Relaxed structures: I41/amd Sn(100) on Pnma PtGe(001)

6 cells of Sn(100) on 5 of PtGe(001), with [010] along [100]; the film is strained by −1.4% and −2.9% in the plane and +1.3% along its normal. The learned potential PET-MAD placed the film on the substrate, for up to three pairs of terminations. DFT then relaxed up to 6 Å on each side of the interface, with the rest of the substrate held and the rest of the film rigid, and the same atoms of each slab alone.

The interface (Ge40Pt40Sn48), relaxed in r2SCAN+rVV10:
128
Lattice="0 5.7568 0 -18.5641 0 0 0 0 35.84" pbc="T T F"
Ge -17.636 4.033 6.794
Ge -13.923 4.033 6.794
Ge -10.21 4.033 6.794
Ge -6.497 4.033 6.794
Ge -2.784 4.033 6.794
Pt -15.782 5.697 7.534
Pt -12.07 5.697 7.534
Pt -8.357 5.697 7.534
Pt -4.644 5.697 7.534
Pt -0.931 5.697 7.534
Pt -15.785 2.88 8.047
Pt -12.072 2.88 8.047
Pt -8.36 2.88 8.047
Pt -4.647 2.88 8.047
Pt -0.934 2.88 8.047
Ge -17.637 1.155 8.642
Ge -13.924 1.155 8.642
Ge -10.211 1.155 8.642
Ge -6.498 1.155 8.642
Ge -2.785 1.155 8.642
Ge -15.78 4.653 9.805
Ge -12.067 4.653 9.805
Ge -8.354 4.653 9.805
Ge -4.641 4.653 9.805
Ge -0.929 4.653 9.805
Pt -17.639 2.902 10.446
Pt -13.926 2.902 10.446
Pt -10.213 2.902 10.446
Pt -6.501 2.902 10.446
Pt -2.788 2.902 10.446
Pt -17.637 0.027 11.102
Pt -13.924 0.027 11.102
Pt -10.211 0.027 11.102
Pt -6.498 0.027 11.102
Pt -2.785 0.027 11.102
Ge -15.78 1.809 11.75
Ge -12.067 1.809 11.75
Ge -8.354 1.809 11.75
Ge -4.641 1.809 11.75
Ge -0.928 1.809 11.75
Ge -17.651 4.005 12.847
Ge -13.953 3.989 12.832
Ge -10.214 3.982 12.816
Ge -6.472 3.989 12.823
Ge -2.76 3.999 12.838
Pt -15.782 0.046 13.479
Pt -12.068 0.014 13.454
Pt -8.358 0.015 13.454
Pt -4.631 0.032 13.47
Pt -0.925 0.055 13.509
Pt -12.086 2.897 14.096
Pt -8.336 2.902 14.083
Pt -4.598 2.909 14.14
Pt -15.825 2.926 14.173
Pt -0.923 2.914 14.191
Ge -17.62 1.12 14.831
Ge -13.915 1.079 14.804
Ge -10.213 1.071 14.762
Ge -6.501 1.074 14.781
Ge -2.799 1.1 14.836
Ge -12.022 4.619 15.929
Ge -8.379 4.659 15.921
Ge -15.671 4.645 15.985
Ge -4.723 4.61 15.952
Ge -0.946 4.703 15.964
Pt -13.906 2.914 16.445
Pt -10.177 2.922 16.365
Pt -6.545 2.919 16.399
Pt -17.73 2.863 16.642
Pt -2.707 2.882 16.595
Pt -10.21 0.101 17.149
Pt -17.499 0.032 17.179
Pt -13.753 0.093 17.183
Pt -6.58 0.078 17.168
Pt -2.977 0.053 17.22
Ge -15.68 1.81 17.823
Ge -8.383 1.838 17.756
Ge -4.763 1.847 17.781
Ge -11.993 1.895 17.755
Ge -0.943 1.393 17.943
Sn -2.475 3.844 19.151
Sn -18.037 3.917 19.164
Sn -10.122 5.428 19.838
Sn -13.316 5.488 19.858
Sn -6.91 5.559 19.874
Sn -5.314 3.054 20.245
Sn -16.375 0.229 20.303
Sn -3.713 0.42 20.296
Sn -11.833 2.78 20.282
Sn -8.569 2.804 20.252
Sn -15.121 3.061 20.304
Sn -0.699 1.467 20.785
Sn -10.354 5.634 22.931
Sn -13.451 5.635 22.953
Sn -7.262 5.653 22.974
Sn -5.042 2.74 23.145
Sn -17.483 2.725 23.184
Sn -14.392 2.749 23.197
Sn -2.033 2.73 23.158
Sn -11.267 2.758 23.18
Sn -8.15 2.775 23.169
Sn -1.101 5.52 23.218
Sn -16.553 5.588 23.245
Sn -4.198 5.602 23.226
Sn -18.168 2.745 26.132
Sn -15.074 2.745 26.132
Sn -11.98 2.745 26.132
Sn -8.886 2.745 26.132
Sn -5.792 2.745 26.132
Sn -2.698 2.745 26.132
Sn -15.943 5.619 26.133
Sn -12.849 5.619 26.133
Sn -9.755 5.619 26.133
Sn -6.661 5.619 26.133
Sn -3.567 5.619 26.133
Sn -0.473 5.619 26.133
Sn -17.577 2.745 29.081
Sn -14.483 2.745 29.081
Sn -11.389 2.745 29.081
Sn -8.295 2.745 29.081
Sn -5.201 2.745 29.081
Sn -2.107 2.745 29.081
Sn -16.553 5.625 29.084
Sn -13.459 5.625 29.084
Sn -10.365 5.625 29.084
Sn -7.271 5.625 29.084
Sn -4.177 5.625 29.084
Sn -1.083 5.625 29.084

The strained slab of I41/amd Sn(100) alone (Sn48), relaxed in r2SCAN+rVV10:
48
Lattice="0 5.7568 0 -18.5641 0 0 0 0 22.4" pbc="T T F"
Sn -17.948 2.726 6.768
Sn -14.854 2.732 6.776
Sn -11.76 2.734 6.779
Sn -8.666 2.733 6.776
Sn -5.572 2.734 6.775
Sn -2.478 2.729 6.78
Sn -16.067 5.61 6.784
Sn -12.973 5.612 6.777
Sn -9.88 5.612 6.779
Sn -6.785 5.613 6.781
Sn -3.691 5.609 6.777
Sn -0.598 5.605 6.783
Sn -17.629 2.731 9.696
Sn -14.535 2.732 9.702
Sn -11.441 2.732 9.704
Sn -8.347 2.732 9.701
Sn -5.253 2.732 9.701
Sn -2.159 2.732 9.705
Sn -16.386 5.61 9.708
Sn -13.291 5.611 9.703
Sn -10.197 5.611 9.704
Sn -7.103 5.611 9.706
Sn -4.009 5.61 9.703
Sn -0.915 5.61 9.707
Sn -18.118 2.737 12.691
Sn -15.024 2.737 12.691
Sn -11.93 2.737 12.691
Sn -8.836 2.737 12.691
Sn -5.742 2.737 12.691
Sn -2.648 2.737 12.691
Sn -15.893 5.61 12.692
Sn -12.799 5.61 12.692
Sn -9.705 5.61 12.692
Sn -6.611 5.61 12.692
Sn -3.517 5.61 12.692
Sn -0.423 5.61 12.692
Sn -17.528 2.737 15.64
Sn -14.434 2.737 15.64
Sn -11.34 2.737 15.64
Sn -8.246 2.737 15.64
Sn -5.152 2.737 15.64
Sn -2.058 2.737 15.64
Sn -16.503 5.616 15.643
Sn -13.409 5.616 15.643
Sn -10.315 5.616 15.643
Sn -7.221 5.616 15.643
Sn -4.127 5.616 15.643
Sn -1.033 5.616 15.643
